Relaxed crystal structures

NiPd6Ga2 (Fmmm), relaxed in r2SCAN:
{"group": "Fmmm", "cell": {"a": 4.061, "b": 10.248, "c": 12.29}, "sites": [["Ni", "4a", 0, 0, 0], ["Pd", "8h", 0, 0.3415, 0], ["Pd", "16m", 0, 0.1512, 0.1691], ["Ga", "8i", 0, 0, 0.3432]]}

NiPd4Al (Cmmm), relaxed in r2SCAN:
{"group": "Cmmm", "cell": {"a": 3.989, "b": 10.472, "c": 3.994}, "sites": [["Ni", "2a", 0, 0, 0], ["Pd", "4i", 0, 0.3456, 0], ["Pd", "4j", 0, 0.1541, 0.5], ["Al", "2c", 0.5, 0, 0.5]]}

NiPd2Sn4 (R-3m), relaxed in r2SCAN:
{"group": "R-3m", "cell": {"a": 4.21, "c": 27.664}, "sites": [["Ni", "3a", 0, 0, 0], ["Pd", "6c", 0, 0, 0.0938], ["Sn", "6c", 0, 0, 0.1995], ["Sn", "6c", 0, 0, 0.3739]]}

NiPd2Sn4 (C2/m), relaxed in r2SCAN:
{"group": "C2/m", "cell": {"a": 12.649, "b": 4.061, "c": 5.473, "beta": 100.81}, "sites": [["Ni", "2a", 0, 0, 0], ["Pd", "4i", 0.2036, 0, 0.3277], ["Sn", "4i", 0.444, 0, 0.7074], ["Sn", "4i", 0.1714, 0, 0.8168]]}

NiPdSn2 (Pmc21), relaxed in r2SCAN:
{"group": "Pmc2_1", "cell": {"a": 3.871, "b": 6.392, "c": 5.866}, "sites": [["Ni", "2a", 0, 0.0489, 0], ["Pd", "2b", 0.5, 0.4434, 0.0149], ["Sn", "2a", 0, 0.3246, 0.3141], ["Sn", "2b", 0.5, 0.1409, 0.7088]]}
